Relaxed structures: I4/mcm W5Si3(100) on Pn-3m SiC2N4(100)

2 cells of W5Si3(100) on 2 of SiC2N4(100), with [010] along [011]; the film is strained by −2.1% and −4.7% in the plane and +2.8% along its normal. The learned potential PET-MAD placed the film on the substrate, for up to three pairs of terminations. DFT then relaxed up to 6 Å on each side of the interface, with the rest of the substrate held and the rest of the film rigid, and the same atoms of each slab alone.

The interface (24 C, 48 N, 48 Si and 60 W atoms), relaxed in r2SCAN+rVV10:
180
Lattice="6.6394 6.6394 0 -6.6394 6.6394 0 0 0 48" pbc="T T F"
N -0.389 6.994 6.597
N 6.25 6.994 6.597
C -0.678 1.147 7.408
C -0.678 7.787 7.408
N -0.917 2.094 8.277
N -0.917 8.734 8.277
Si -2.165 2.384 9.228
Si -2.165 9.023 9.228
N -3.488 8.054 9.458
N 3.151 8.054 9.458
N -2.275 3.817 10.086
C -4.541 7.904 10.05
C 2.099 7.904 10.05
N -2.275 10.457 10.086
C -1.532 4.778 10.231
C -1.532 11.418 10.231
N -0.893 5.762 10.415
N 5.747 5.762 10.415
N 1.057 1.089 10.606
N 1.057 7.728 10.606
Si -6.585 6.684 11.487
Si 0.055 6.684 11.487
N -0.966 0.966 12.416
N -5.673 5.674 12.416
N 0.966 5.673 12.416
N -0.966 7.605 12.416
C -1.66 1.66 13.11
C -4.98 4.98 13.11
C 1.66 4.98 13.11
C -1.66 8.299 13.11
N -2.354 2.354 13.804
N -4.286 4.286 13.804
N 2.354 4.286 13.804
N -2.354 8.993 13.804
Si -3.32 3.32 14.77
Si 3.32 3.32 14.77
N 2.354 2.354 15.736
N -2.354 4.286 15.736
N 4.286 4.286 15.736
N 2.354 8.993 15.736
C 1.66 1.66 16.43
C -1.66 4.98 16.43
C 4.98 4.98 16.43
C 1.66 8.299 16.43
N 0.966 0.966 17.124
N -0.966 5.674 17.124
N 5.673 5.673 17.124
N 0.966 7.605 17.124
Si 0 0 18.09
Si 0 6.639 18.09
N -0.966 0.966 19.056
N -5.673 5.674 19.056
N 0.966 5.673 19.056
N -0.966 7.605 19.056
C -1.66 1.66 19.75
C -4.98 4.98 19.75
C 1.66 4.98 19.75
C -1.66 8.299 19.75
N -2.354 2.354 20.444
N -4.286 4.286 20.444
N 2.354 4.286 20.444
N -2.354 8.993 20.444
Si -3.034 3.605 21.288
Si -3.6 9.675 21.37
N -1.895 4.815 21.655
N -4.756 8.506 21.718
C -1.081 5.589 22.035
C 0.976 1.442 22.418
N -0.251 6.442 22.366
N 3.06 9.544 22.733
N 3.649 3.741 22.781
N 0.039 1.015 23.036
C 4.179 4.809 23.054
C 2.449 8.632 23.187
N 4.641 5.878 23.366
N 0.633 11.718 23.525
Si 0.854 6.461 23.604
N 1.852 7.732 23.758
Si 6.163 6.364 24.11
C 1.502 11.411 24.326
N 0.988 5.221 24.644
C 0.198 4.249 24.735
N -0.54 3.33 24.865
N -4.246 4.408 25.095
W -1.234 2.522 26.61
W 6.072 6.557 26.715
W 2.837 9.842 26.739
W -4.618 5.784 26.788
Si 1.192 1.57 27.493
Si -2.131 4.948 27.547
Si 3.665 7.426 27.453
Si 0.247 10.721 27.503
W 4.752 5.224 28.54
W 1.449 8.529 28.507
W 0.02 3.76 28.553
W -3.282 7.125 28.562
Si 2.388 4.499 28.949
Si 0.73 6.154 28.925
Si -0.913 7.827 28.964
Si -2.578 9.49 28.951
W -4.247 4.495 29.231
W -0.92 1.181 29.267
W -2.578 2.844 29.253
W -5.909 6.155 29.27
W 3.04 6.812 29.947
W 1.747 2.198 29.971
W -1.561 5.519 29.99
W -0.28 10.124 29.988
Si -0.637 3.141 30.92
Si 5.42 5.863 30.917
Si -3.956 6.444 30.911
Si 2.1 9.184 30.897
W 1.087 4.852 31.346
W 3.702 4.152 31.352
W 0.389 7.471 31.353
W -2.235 8.169 31.359
W 0.422 0.873 31.94
W -2.899 4.189 31.932
W 4.367 8.13 31.932
W 1.042 11.446 31.941
Si 2.115 2.563 32.496
Si -1.2 5.879 32.501
Si 2.673 6.443 32.486
Si -0.649 9.76 32.502
W -0.265 3.501 33.375
W 5.054 5.506 33.379
W -3.585 6.82 33.375
W 1.734 8.826 33.379
Si -0.923 1.183 34.146
Si -2.583 2.843 34.146
Si -4.243 4.503 34.146
W 2.398 4.499 34.145
Si -5.903 6.163 34.146
W 0.737 6.159 34.148
W -0.922 7.819 34.145
W -2.583 9.478 34.148
W 1.394 1.841 34.917
W -1.925 5.161 34.917
W 3.396 7.165 34.913
W 0.076 10.484 34.913
Si 0.443 4.203 35.8
Si 4.35 4.798 35.798
Si -2.876 7.523 35.8
Si 1.03 8.118 35.798
W -1.253 2.516 36.326
W -4.572 5.836 36.326
W 6.041 6.491 36.323
W 2.721 9.811 36.323
W 2.767 3.214 36.936
W 2.024 5.792 36.933
W -0.553 6.534 36.936
W -1.296 9.111 36.933
Si 1.043 1.49 37.353
Si -2.277 4.81 37.353
Si 3.747 7.512 37.351
Si 0.428 10.832 37.351
W 0.102 3.87 38.305
W 4.686 5.134 38.301
W -3.217 7.19 38.305
W 1.366 8.454 38.301
W -0.926 1.183 38.99
W -2.587 2.842 38.987
W -4.245 4.503 38.99
W -5.907 6.161 38.987
Si 2.396 4.501 39.374
Si 0.737 6.16 39.375
Si -0.924 7.821 39.374
Si -2.583 9.48 39.375
W 1.687 2.132 39.719
W -1.633 5.451 39.719
W 3.101 6.87 39.715
W -0.219 10.189 39.715
Si -0.477 3.292 40.768
Si 5.26 5.71 40.76
Si -3.796 6.611 40.768
Si 1.94 9.03 40.76
W 0.343 0.797 41.436
W -2.976 4.116 41.436
W 4.433 8.209 41.434
W 1.113 11.528 41.434

The strained slab of I4/mcm W5Si3(100) alone (36 Si and 60 W atoms), relaxed in r2SCAN+rVV10:
96
Lattice="6.6394 6.6394 0 -6.6394 6.6394 0 0 0 28" pbc="T T F"
W -1.296 2.49 6.696
W -4.616 5.81 6.696
W 6.029 6.496 6.696
W 2.71 9.815 6.696
Si 1.17 1.637 7.231
Si -2.15 4.956 7.231
Si 3.563 7.349 7.231
Si 0.244 10.669 7.231
W 0.019 3.805 8.402
W 4.715 5.181 8.404
W -3.301 7.125 8.402
W 1.395 8.501 8.404
Si 2.367 4.493 8.814
Si 0.707 6.153 8.816
Si -0.953 7.813 8.814
Si -2.613 9.473 8.816
W -0.953 1.173 9.081
W -2.613 2.833 9.081
W -4.273 4.493 9.081
W -5.933 6.153 9.081
W 1.712 2.179 9.816
W -1.607 5.499 9.816
W 3.021 6.808 9.817
W -0.298 10.127 9.817
Si -0.665 3.121 10.755
Si 5.398 5.865 10.756
Si -3.985 6.441 10.755
Si 2.079 9.185 10.756
W 3.679 4.146 11.212
W 1.055 4.84 11.211
W 0.359 7.466 11.212
W -2.265 8.16 11.211
W 0.394 0.861 11.79
W -2.926 4.18 11.79
W 4.339 8.126 11.791
W 1.02 11.446 11.791
Si 2.088 2.552 12.345
Si -1.232 5.872 12.345
Si 2.646 6.434 12.345
Si -0.674 9.753 12.345
W -0.293 3.492 13.228
W 5.026 5.497 13.232
W -3.613 6.812 13.228
W 1.706 8.817 13.232
Si -0.951 1.175 13.999
Si -2.611 2.834 13.999
Si -4.271 4.494 13.999
W 2.37 4.491 13.998
W 0.709 6.15 14.001
Si -5.931 6.154 13.999
W -0.95 7.81 13.998
W -2.611 9.47 14.001
W 1.366 1.833 14.77
W -1.953 5.152 14.77
W 3.368 7.156 14.766
W 0.048 10.476 14.766
Si 0.416 4.194 15.653
Si 4.322 4.789 15.651
Si -2.904 7.514 15.653
Si 1.003 8.109 15.651
W -1.281 2.507 16.18
W -4.6 5.827 16.18
W 6.013 6.482 16.177
W 2.693 9.802 16.177
W 2.739 3.205 16.789
W 1.996 5.783 16.787
W -0.581 6.525 16.789
W -1.324 9.103 16.787
Si 1.015 1.481 17.207
Si -2.305 4.801 17.207
Si 3.72 7.504 17.204
Si 0.4 10.823 17.204
W 0.074 3.862 18.158
W 4.658 5.125 18.154
W -3.245 7.181 18.158
W 1.338 8.445 18.154
W -0.954 1.174 18.844
W -2.615 2.833 18.84
W -4.273 4.494 18.844
W -5.935 6.153 18.84
Si 2.368 4.492 19.228
Si 0.709 6.151 19.229
Si -0.952 7.812 19.228
Si -2.611 9.471 19.229
W 1.659 2.123 19.572
W -1.661 5.443 19.572
W 3.073 6.861 19.568
W -0.247 10.181 19.568
Si -0.505 3.283 20.621
Si 5.232 5.701 20.614
Si -3.824 6.603 20.621
Si 1.913 9.021 20.614
W 0.315 0.788 21.29
W -3.004 4.108 21.29
W 4.405 8.2 21.288
W 1.085 11.52 21.288
